Relaxed structures from a DFT study of the Σ5 (001) twist grain boundary in rock-salt TiC

They can include metastable forms and reference structures, such as a clean host or a free molecule. Learned potentials proposed many of the starting structures, and made any amorphous part.

One form of the boundary (65 C and 65 Ti atoms), relaxed in r2SCAN:
130
Lattice="6.8425 0 0.0002 0 6.8425 -0.0001 2.0544 2.0522 28.0897" pbc="T T T"
C 5.815 0.342 1.066
Ti 3.765 1.028 1.055
C 1.71 1.714 1.102
Ti 6.499 2.394 1.055
C 4.445 3.079 1.092
Ti 2.396 3.763 1.061
C 0.345 4.447 1.102
Ti 5.131 5.132 1.055
C 3.08 5.814 1.102
Ti 1.026 6.5 1.061
Ti 5.815 0.342 3.164
C 3.751 1.03 3.242
Ti 1.719 1.721 3.169
C 6.504 2.408 3.243
Ti 4.44 3.088 3.165
Ti 0.351 4.438 3.169
C 5.128 5.119 3.243
Ti 3.073 5.807 3.17
C 1.04 6.497 3.246
C 2.395 3.762 3.339
Ti 3.835 1.022 5.273
Ti 6.495 2.322 5.275
Ti 5.138 5.205 5.276
Ti 0.956 6.506 5.275
C 5.817 7.185 5.283
Ti 2.396 3.763 5.49
C 1.689 1.666 5.86
C 4.491 3.055 5.867
C 7.142 4.471 5.865
C 3.102 5.862 5.857
C 1.072 1.048 7.099
C 5.113 2.441 7.104
C 6.523 5.085 7.102
C 3.721 6.477 7.095
Ti 5.817 7.185 7.468
Ti 3.075 1.783 7.684
Ti 7.258 3.083 7.686
C 2.396 3.763 7.682
Ti 4.377 4.443 7.686
Ti 1.717 5.743 7.683
C 5.817 7.184 9.621
C 3.084 1.697 9.718
C 7.173 3.075 9.718
C 4.462 4.451 9.718
C 1.709 5.829 9.716
Ti 1.02 1.017 9.798
Ti 5.141 2.386 9.798
Ti 2.396 3.763 9.8
Ti 6.493 5.14 9.797
Ti 3.773 6.509 9.799
C 1.025 1.027 11.863
Ti 3.081 1.712 11.917
C 5.132 2.391 11.863
Ti 7.188 3.077 11.916
C 2.397 3.763 11.899
Ti 4.446 4.447 11.916
C 6.503 5.134 11.859
Ti 1.712 5.814 11.916
C 3.767 6.499 11.863
Ti 5.817 7.185 11.912
Ti 1.028 1.026 14.045
Ti 5.133 2.393 14.045
C 7.184 3.078 14.045
Ti 2.397 3.762 14.049
C 4.449 4.447 14.045
Ti 6.501 5.132 14.04
C 1.713 5.816 14.045
Ti 3.765 6.501 14.045
C 5.818 7.185 14.035
C 3.08 1.709 14.054
Ti 3.08 1.709 16.178
C 5.131 2.395 16.226
Ti 7.185 3.08 16.174
C 2.395 3.76 16.231
Ti 4.452 4.447 16.174
C 6.501 5.132 16.19
Ti 1.71 5.817 16.174
C 3.766 6.503 16.226
Ti 5.817 7.182 16.173
C 7.873 7.867 16.227
Ti 5.125 2.385 18.291
Ti 2.405 3.754 18.292
Ti 6.502 5.132 18.289
Ti 3.757 6.508 18.292
Ti 7.878 7.877 18.292
C 7.189 3.065 18.373
C 4.436 4.443 18.371
C 1.725 5.819 18.372
C 5.814 7.197 18.372
C 3.081 1.71 18.469
Ti 7.181 3.151 20.406
Ti 4.52 4.452 20.403
C 6.501 5.131 20.408
Ti 1.64 5.811 20.404
Ti 5.822 7.111 20.405
Ti 3.08 1.71 20.621
C 5.177 2.418 20.994
C 2.375 3.809 20.987
C 3.785 6.454 20.986
C 7.825 7.846 20.991
C 5.796 3.033 22.233
C 1.755 4.424 22.225
C 4.407 5.839 22.223
C 7.209 7.228 22.229
Ti 6.501 5.131 22.6
C 3.081 1.709 22.807
Ti 7.942 2.388 22.815
Ti 3.76 3.689 22.813
Ti 2.403 6.572 22.814
Ti 5.062 7.872 22.817
C 7.858 2.397 24.843
C 3.769 3.776 24.847
C 6.503 5.132 24.751
C 2.394 6.486 24.847
C 5.146 7.864 24.848
Ti 5.825 3.087 24.92
Ti 8.547 4.456 24.921
Ti 4.458 5.807 24.925
Ti 7.179 7.174 24.921
Ti 3.083 8.552 24.926
Ti 7.872 2.394 27.029
C 5.817 3.08 26.988
Ti 3.767 3.762 27.035
C 8.553 4.447 26.988
Ti 6.501 5.131 27.029
C 4.452 5.815 26.998
Ti 2.398 6.5 27.035
C 7.188 7.18 26.988
Ti 5.132 7.866 27.035
C 3.083 8.552 27.024

One form of the boundary (65 C and 65 Ti atoms), relaxed in r2SCAN:
130
Lattice="6.8425 0 -0.0003 0 6.8425 -0.0002 -3.0927 -0.3614 28.2222" pbc="T T T"
C 5.817 0.344 1.1
Ti 3.766 1.024 1.059
C 1.71 1.708 1.102
Ti 6.501 2.399 1.065
C 4.449 3.081 1.102
Ti 2.394 3.771 1.056
C 0.339 4.445 1.081
Ti 5.134 5.132 1.065
C 3.076 5.817 1.07
Ti 1.027 6.491 1.06
Ti 5.832 0.363 3.174
Ti 1.704 1.703 3.151
Ti 4.448 3.073 3.178
C 2.404 3.748 3.24
Ti 0.321 4.431 3.202
C 5.132 5.136 3.236
Ti 3.089 5.831 3.184
C 3.77 1.044 3.266
C -0.334 2.372 3.319
C 1.014 6.516 3.262
Ti 3.769 0.976 5.317
Ti 2.405 3.846 5.251
Ti 5.102 5.145 5.281
C 3.07 5.843 5.319
Ti 1.061 6.39 5.32
C 0.293 4.454 5.409
Ti -0.273 2.467 5.493
C 4.432 3.126 5.817
C 5.835 0.352 5.895
C 1.808 1.722 5.985
C 3.913 3.827 7.037
C 5.287 6.639 7.149
C 2.51 1.202 7.205
Ti 3.168 5.909 7.532
C 1.183 5.343 7.625
Ti 0.493 0.532 7.748
Ti 4.662 1.864 7.707
C -0.206 2.564 7.712
Ti -0.753 4.574 7.706
Ti 1.792 3.228 7.774
C 3.266 5.97 9.71
C 0.503 0.503 9.792
C 4.592 1.866 9.762
Ti -0.194 2.545 9.845
C 1.891 3.23 9.785
C -0.879 4.62 9.765
Ti 1.207 5.314 9.827
Ti 2.565 1.186 9.858
Ti 3.934 3.93 9.882
Ti 5.272 6.645 9.854
C 2.557 1.183 11.928
C 3.928 3.924 11.926
C 1.192 5.295 11.942
C 5.294 6.663 11.929
Ti 0.503 0.502 11.973
Ti 4.615 1.867 11.982
C -0.182 2.559 11.959
Ti 1.866 3.242 11.98
Ti -0.854 4.607 11.974
Ti 3.239 5.978 11.975
Ti -1.547 -0.181 14.111
C 0.505 0.503 14.12
Ti 2.558 1.186 14.109
C 4.61 1.871 14.109
Ti -0.179 2.554 14.112
C 1.874 3.24 14.111
Ti 3.927 3.926 14.11
C -0.862 4.61 14.113
Ti 1.191 5.295 14.113
C 3.243 5.977 14.102
Ti 0.509 0.503 16.247
Ti 4.602 1.874 16.248
Ti 1.882 3.238 16.242
Ti -0.866 4.613 16.24
Ti 3.245 5.979 16.249
C -1.545 -0.182 16.294
C 2.556 1.186 16.28
C -0.18 2.556 16.296
C 3.93 3.921 16.263
C 1.192 5.297 16.294
Ti -0.186 2.551 18.34
Ti -1.524 -0.165 18.368
Ti 2.542 1.167 18.395
C 1.858 3.251 18.437
Ti 3.942 3.936 18.377
Ti 1.184 5.294 18.365
C 3.245 5.977 18.43
C 0.483 0.51 18.512
C 4.628 1.86 18.457
C -0.844 4.615 18.461
Ti 1.957 3.252 20.448
Ti 4.501 1.906 20.516
C 3.954 3.916 20.51
Ti -0.914 4.616 20.515
Ti 3.256 5.948 20.474
C 2.566 1.137 20.597
Ti 0.58 0.571 20.69
C 1.238 5.278 21.017
C -1.539 -0.159 21.073
C -0.165 2.653 21.185
C 1.941 4.758 22.237
C -2.087 6.128 22.327
C -0.683 3.354 22.405
Ti 4.022 4.013 22.729
C 3.455 2.026 22.813
Ti 2.688 0.09 22.902
C 0.678 0.637 22.903
Ti -1.353 1.335 22.941
Ti -0.021 5.505 22.905
Ti 1.343 2.634 22.972
C 4.083 4.108 24.903
C 2.734 -0.036 24.96
Ti 0.659 0.65 25.038
C -1.383 1.345 24.986
Ti 3.428 2.049 25.02
C 1.345 2.733 24.982
Ti -0.699 3.407 25.044
C -0.021 5.436 24.956
Ti -2.083 6.118 25.048
Ti 2.045 4.777 25.071
C 3.409 2.035 27.141
C -0.7 3.399 27.12
C 2.039 4.772 27.12
C -2.068 6.136 27.122
Ti 2.722 -0.011 27.162
C 0.673 0.663 27.152
Ti -1.386 1.349 27.157
Ti 1.355 2.71 27.166
Ti -2.753 4.082 27.157
Ti -0.017 5.456 27.163

One form of the boundary (130 C and 130 Ti atoms), relaxed in r2SCAN:
260
Lattice="13.685 0 0 0 6.8425 0.0006 -4.0045 -0.5387 28.2801" pbc="T T T"
C 3.417 0.005 0.001
Ti 1.365 0.69 0
Ti 8.213 0.684 -0.001
C 6.156 1.375 -0.002
C 13.001 1.368 0.002
Ti 10.952 2.05 0.001
Ti 4.101 2.061 -0.001
Ti 0 3.421 0
Ti 6.842 3.421 0
C 4.787 4.111 0.006
C 11.637 4.102 0.01
Ti 2.733 4.795 -0.001
Ti 9.584 4.784 0.001
C 0.684 5.477 -0.002
C 7.529 5.47 0.002
Ti 5.471 6.16 0.001
Ti 12.32 6.155 0
C 10.268 6.84 0
Ti 3.409 0.01 2.134
Ti 10.257 -0.006 2.131
C 8.213 0.676 2.149
Ti 6.158 1.376 2.13
Ti 13.007 1.373 2.139
Ti 2.048 2.741 2.146
Ti 8.894 2.733 2.138
Ti 4.781 4.105 2.136
Ti 11.635 4.099 2.141
Ti 0.69 5.473 2.145
Ti 7.538 5.474 2.133
C 1.364 0.684 2.162
C 4.105 2.064 2.164
C 10.95 2.051 2.187
C -0.003 3.418 2.191
C 6.843 3.42 2.177
C 2.732 4.792 2.171
C 9.583 4.784 2.17
C 5.473 6.163 2.176
C 12.32 6.154 2.19
Ti 12.324 6.146 4.237
Ti 5.477 6.152 4.213
C 3.44 0.012 4.335
C 10.28 0.001 4.327
Ti 1.349 0.687 4.284
Ti 8.184 0.685 4.266
C 6.154 1.371 4.323
Ti 10.954 2.043 4.255
Ti 4.132 2.068 4.279
C 2.041 2.743 4.325
C 8.893 2.728 4.313
Ti -0.024 3.432 4.293
Ti 6.827 3.439 4.257
Ti 2.752 4.797 4.285
Ti 9.597 4.759 4.281
C 7.506 5.456 4.337
C 12.981 1.364 4.374
C 4.81 4.143 4.367
C 11.648 4.104 4.41
C 0.667 5.464 4.365
Ti 10.166 -0.002 6.334
Ti 2.082 2.697 6.347
Ti 3.391 0.116 6.368
C 8.172 0.645 6.399
C 1.359 0.673 6.436
Ti -0.624 1.353 6.449
Ti 6.168 1.386 6.393
Ti 8.86 2.679 6.353
Ti 0.827 5.495 6.446
Ti 7.628 5.485 6.404
C 4.169 2.095 6.475
Ti 4.683 4.129 6.541
C 2.726 4.745 6.509
C 9.555 4.734 6.49
Ti 11.522 4.141 6.596
C 10.858 2.012 6.937
C -0.023 3.43 6.924
C 6.852 3.453 6.867
C 5.429 6.213 7.113
C 12.266 6.211 7.13
C 10.13 1.463 8.145
C 7.257 2.804 8.103
C 0.449 2.803 8.164
C 5.868 0.052 8.337
C -0.983 0.066 8.353
Ti 8.01 0.726 8.614
Ti 1.191 0.724 8.704
C 3.134 1.368 8.714
C 8.559 5.558 8.713
Ti 5.037 2.114 8.785
Ti 12.059 2.189 8.834
Ti 9.346 3.623 8.799
C 4.495 4.125 8.795
C 11.357 4.173 8.811
Ti 6.517 4.845 8.81
Ti -0.298 4.871 8.845
C 1.704 5.546 8.755
Ti 2.48 3.579 8.866
Ti 3.796 6.155 8.899
Ti 10.68 6.164 8.87
C 7.929 0.793 10.792
Ti 5.87 0.079 10.937
C 1.062 0.779 10.868
Ti 3.11 1.433 10.949
C 5.197 2.103 10.863
C 12.037 2.118 10.881
C 2.428 3.489 10.905
C 9.277 3.487 10.855
Ti 4.519 4.165 10.947
Ti 11.359 4.177 10.947
C -0.288 4.862 10.911
C 6.552 4.857 10.875
Ti 8.582 5.567 10.908
C 3.826 6.224 10.915
C 10.667 6.257 10.886
Ti -0.968 0.087 10.962
Ti 9.969 1.461 10.976
Ti 0.403 2.8 11.013
Ti 7.239 2.791 10.961
Ti 1.734 5.546 10.957
C -0.978 0.071 13.048
C 5.868 0.072 13.026
C 9.97 1.447 13.027
C 7.235 2.81 13.024
C 8.6 5.554 13.04
Ti 1.083 0.752 13.086
Ti 7.919 0.754 13.062
C 3.13 1.437 13.061
Ti -1.661 2.13 13.086
Ti 5.176 2.124 13.071
C 0.394 2.809 13.06
Ti 2.455 3.499 13.095
Ti 9.288 3.51 13.064
C 4.497 4.173 13.069
C 11.336 4.181 13.066
Ti -0.292 4.868 13.087
Ti 6.553 4.868 13.062
C 1.758 5.549 13.078
Ti 3.815 6.228 13.081
Ti 10.654 6.228 13.076
Ti -0.974 0.079 15.205
Ti 5.865 0.078 15.199
C 1.081 0.752 15.241
C 7.922 0.757 15.203
Ti 3.127 1.438 15.218
Ti 9.972 1.438 15.193
C -1.656 2.125 15.214
C 5.184 2.133 15.211
Ti 0.392 2.797 15.216
Ti 7.225 2.807 15.186
C 9.287 3.497 15.22
Ti 4.505 4.183 15.209
Ti 11.341 4.176 15.194
C 6.55 4.869 15.219
Ti 1.762 5.552 15.218
Ti 8.597 5.554 15.194
C 10.658 6.235 15.232
C 2.446 3.496 15.256
C -0.29 4.859 15.253
C 3.812 6.234 15.254
Ti 7.946 0.76 17.323
Ti -1.679 2.129 17.334
Ti 5.162 2.141 17.333
Ti 2.442 3.515 17.319
Ti 9.277 3.506 17.267
Ti -0.288 4.846 17.304
Ti 6.571 4.873 17.331
Ti 3.811 6.227 17.343
Ti 10.648 6.219 17.318
C -0.986 0.049 17.394
C 5.855 0.083 17.365
Ti 1.098 0.74 17.372
C 3.128 1.449 17.405
C 9.968 1.444 17.37
C 0.403 2.819 17.425
C 7.253 2.817 17.375
C -2.357 4.188 17.399
C 4.483 4.203 17.418
C 8.619 5.527 17.412
C 1.751 5.513 17.488
Ti -1 0.142 19.41
Ti 5.884 0.151 19.381
Ti 9.979 1.435 19.436
Ti 7.2 2.727 19.414
Ti -2.379 4.117 19.447
C 7.976 0.76 19.525
Ti 3.164 1.461 19.47
C -1.677 2.133 19.469
C 5.185 2.181 19.485
Ti 0.334 2.684 19.482
Ti 4.643 4.193 19.495
C 1.121 0.748 19.567
C 6.546 4.939 19.566
Ti 8.49 5.583 19.576
Ti 1.67 5.581 19.666
C 10.663 6.24 19.927
C 3.812 6.254 19.943
C 9.232 3.504 20.117
C -0.45 4.843 20.135
C 2.423 3.502 20.177
C -2.586 0.096 21.15
C 4.252 0.093 21.167
C -1.177 4.294 21.343
C 2.828 2.853 21.414
C 9.703 2.876 21.357
Ti -1.842 2.166 21.684
Ti 4.997 2.177 21.74
Ti 8.853 0.811 21.834
C 0.126 1.572 21.791
C 6.954 1.562 21.771
C 5.511 4.211 21.805
Ti 10.305 4.953 21.831
C 8.321 5.633 21.844
Ti 2.052 0.821 21.877
Ti 0.821 3.627 21.927
Ti 7.599 3.609 21.933
Ti 3.512 4.92 21.887
C 1.509 5.661 21.881
Ti 6.289 6.19 21.912
Ti -0.486 6.308 21.947
C 9.013 0.843 23.915
C 2.174 0.851 23.943
C -1.968 2.202 23.87
C 4.87 2.163 23.913
C -3.301 4.943 23.907
C 6.24 6.295 23.945
Ti -2.644 0.16 24.043
Ti 0.083 1.547 24
Ti 6.929 1.51 23.995
Ti 2.854 2.867 24.023
Ti 9.705 2.874 23.987
C 0.787 3.578 23.968
C 7.639 3.563 23.955
Ti 5.548 4.238 24.001
Ti -1.274 4.263 24.025
C 3.526 4.935 23.957
Ti 1.496 5.621 24.014
Ti 8.331 5.619 23.996
C -0.6 6.305 23.953
Ti 4.204 0.154 24.067
C 4.207 0.143 26.105
C -2.64 0.152 26.09
Ti 2.143 0.832 26.148
Ti 8.991 0.833 26.135
C 0.097 1.522 26.11
C 6.948 1.515 26.109
Ti -1.955 2.207 26.139
Ti 4.899 2.202 26.144
C 2.838 2.886 26.103
C 9.683 2.888 26.089
Ti 0.787 3.574 26.142
Ti 7.632 3.565 26.134
C 5.575 4.243 26.116
C -1.27 4.255 26.093
Ti -3.326 4.933 26.141
Ti 3.522 4.93 26.15
C 1.467 5.631 26.131
C 8.316 5.622 26.118
Ti -0.577 6.313 26.149
Ti 6.271 6.296 26.146
C -1.956 2.204 28.27
C 4.893 2.195 28.274

One form of the boundary (65 C and 65 Ti atoms), relaxed in r2SCAN:
130
Lattice="6.8425 0 0.0012 0 6.8425 0.0001 1.1471 -2.0543 28.3301" pbc="T T T"
Ti 2.386 0.35 1.061
C 0.344 1.023 1.075
Ti 5.133 1.718 1.067
C 3.082 2.399 1.081
Ti 1.027 3.078 1.066
C 5.817 3.762 1.104
Ti 3.759 4.443 1.069
C 1.71 5.129 1.09
Ti 6.508 5.814 1.067
C 4.448 6.5 1.098
Ti 4.451 6.488 3.146
Ti 0.312 1.022 3.203
Ti 3.105 2.399 3.208
C 1.014 3.078 3.24
Ti 5.805 3.778 3.202
Ti 1.724 5.133 3.203
C 2.412 0.344 3.253
C 5.129 1.706 3.253
C 3.778 4.477 3.294
C 6.482 5.801 3.276
Ti 2.346 0.445 5.284
Ti 5.138 1.711 5.338
Ti 1.034 3.014 5.259
C 0.319 0.992 5.355
C 3.127 2.414 5.396
C 1.683 5.084 5.434
Ti 6.634 5.817 5.37
Ti 3.631 4.449 5.458
C 5.81 3.777 5.786
C 4.365 -0.336 6.06
C 6.136 3.086 7.016
C 4.689 0.356 7.29
Ti 6.868 1.028 7.621
C 1.973 1.661 7.654
Ti 3.863 2.394 7.711
C 3.338 4.411 7.729
Ti 5.36 5.131 7.743
C 0.528 5.834 7.688
Ti 2.621 -0.409 7.819
Ti 1.309 3.863 7.798
C 2.641 -0.345 9.841
C 6.718 1.056 9.788
C 4.017 2.378 9.807
C 1.243 3.765 9.828
C 5.369 5.126 9.827
Ti 4.694 0.357 9.885
Ti 1.932 1.71 9.882
Ti 6.046 3.065 9.943
Ti 3.344 4.443 9.88
Ti 0.549 5.819 9.875
Ti 2.628 -0.343 12.019
C 4.682 0.34 11.979
Ti 6.739 1.02 12.024
C 1.946 1.708 11.993
Ti 3.989 2.395 12.026
C 6.049 3.08 11.986
Ti 1.271 3.768 12.029
C 3.311 4.441 12.006
Ti 5.364 5.138 12.026
C 0.575 5.821 11.997
Ti 0.576 -1.027 14.165
C 2.63 -0.343 14.167
Ti 4.68 0.341 14.161
C 6.735 1.025 14.16
Ti 1.944 1.71 14.166
C 3.997 2.394 14.165
Ti 6.051 3.079 14.164
C 1.259 3.764 14.17
Ti 3.315 4.448 14.169
C 5.364 5.132 14.163
C 7.42 -1.032 16.333
Ti 2.631 -0.349 16.304
C 4.683 0.347 16.324
Ti 6.724 1.02 16.301
C 1.946 1.709 16.344
Ti 4.006 2.394 16.304
C 6.049 3.081 16.337
Ti 1.256 3.769 16.306
Ti 5.367 5.132 16.311
C 3.313 4.449 16.351
Ti 4.651 0.346 18.45
Ti 1.948 1.723 18.387
Ti 6.063 3.079 18.448
Ti 3.301 4.432 18.445
Ti 7.445 -1.031 18.455
C 2.626 -0.338 18.503
C 6.752 1.024 18.502
C 3.977 2.411 18.523
C 1.277 3.733 18.542
C 5.354 5.133 18.489
Ti 6.685 0.926 20.532
Ti 5.373 5.198 20.511
C 7.467 -1.045 20.641
Ti 2.635 -0.342 20.587
C 4.657 0.377 20.601
Ti 4.132 2.395 20.619
C 6.022 3.128 20.676
Ti 1.127 3.761 20.709
C 3.306 4.433 21.039
C 1.858 1.703 21.313
C 3.63 5.125 22.27
C 2.185 1.011 22.544
C 6.312 -0.295 22.896
Ti 4.364 0.34 22.872
C 4.868 2.375 22.934
Ti 1.361 -1.028 22.96
Ti 2.856 3.078 22.992
C 7.676 3.797 22.975
Ti 5.649 4.344 23.046
Ti 6.96 1.774 23.071
C 4.217 0.312 25.036
C 1.513 -1.012 25.054
Ti 6.271 -0.344 25.127
Ti 2.19 1.011 25.128
C 6.98 1.711 25.09
Ti 4.889 2.39 25.122
C 2.866 3.082 25.077
Ti 7.682 3.767 25.126
C 5.583 4.445 25.077
Ti 3.544 -1.699 25.183
C 3.547 -1.711 27.232
C 6.285 -0.341 27.24
C 2.177 1.027 27.226
C 4.913 2.389 27.249
Ti 1.486 -1.026 27.263
Ti 4.236 0.346 27.261
Ti 6.968 1.711 27.264
Ti 2.862 3.071 27.263
C 7.651 3.766 27.255
Ti 5.608 4.439 27.269
